Relaxed crystal structures

Sr2CaO3 (Fddd), relaxed in r2SCAN:
{"group": "Fddd", "origin": 2, "cell": {"a": 7.134, "b": 10.085, "c": 21.387}, "sites": [["Sr", "16g", 0.125, 0.125, 0.041], ["Sr", "16g", 0.125, 0.125, 0.3761], ["Ca", "16g", 0.125, 0.125, 0.5419], ["O", "16e", 0.386, 0.125, 0.125], ["O", "32h", 0.1197, 0.3693, 0.7109]]}

SrCa2O3 (Fddd), relaxed in r2SCAN:
{"group": "Fddd", "origin": 2, "cell": {"a": 6.965, "b": 9.839, "c": 20.887}, "sites": [["Ca", "16g", 0.125, 0.125, 0.0431], ["Ca", "16g", 0.125, 0.125, 0.3735], ["Sr", "16g", 0.125, 0.125, 0.5413], ["O", "16e", 0.3649, 0.125, 0.125], ["O", "32h", 0.1303, 0.3811, 0.7058]]}

SrCa2O3 (Immm), relaxed in r2SCAN:
{"group": "Immm", "cell": {"a": 3.467, "b": 10.454, "c": 4.942}, "sites": [["Sr", "2a", 0, 0, 0], ["Ca", "4g", 0, 0.3316, 0], ["O", "2c", 0.5, 0.5, 0], ["O", "4h", 0, 0.3232, 0.5]]}

SrCa2O3 (P-3m1), relaxed in r2SCAN:
{"group": "P-3m1", "cell": {"a": 3.474, "c": 17.067}, "sites": [["Sr", "2d", "1/3", "2/3", 0.0901], ["Ca", "2c", 0, 0, 0.2602], ["Ca", "2d", "1/3", "2/3", 0.5799], ["O", "1a", 0, 0, 0], ["O", "2d", "1/3", "2/3", 0.8198], ["O", "2d", "1/3", "2/3", 0.3401], ["O", "1b", 0, 0, 0.5]]}

SrCa2O3 (I4/mmm), relaxed in r2SCAN:
{"group": "I4/mmm", "cell": {"a": 3.493, "c": 14.748}, "sites": [["Sr", "2a", 0, 0, 0], ["Ca", "4e", 0, 0, 0.3302], ["O", "2b", 0, 0, 0.5], ["O", "4e", 0, 0, 0.172]]}

Sr2CaSiO5 (P4/ncc), relaxed in r2SCAN:
{"group": "P4/ncc", "origin": 2, "cell": {"a": 7.083, "c": 10.531}, "sites": [["Sr", "8f", 0.0382, 0.9618, 0.25], ["Ca", "4c", 0.25, 0.25, 0.0203], ["Si", "4b", 0.75, 0.25, 0], ["O", "4c", 0.25, 0.25, 0.8065], ["O", "16g", 0.9304, 0.1984, 0.0907]]}
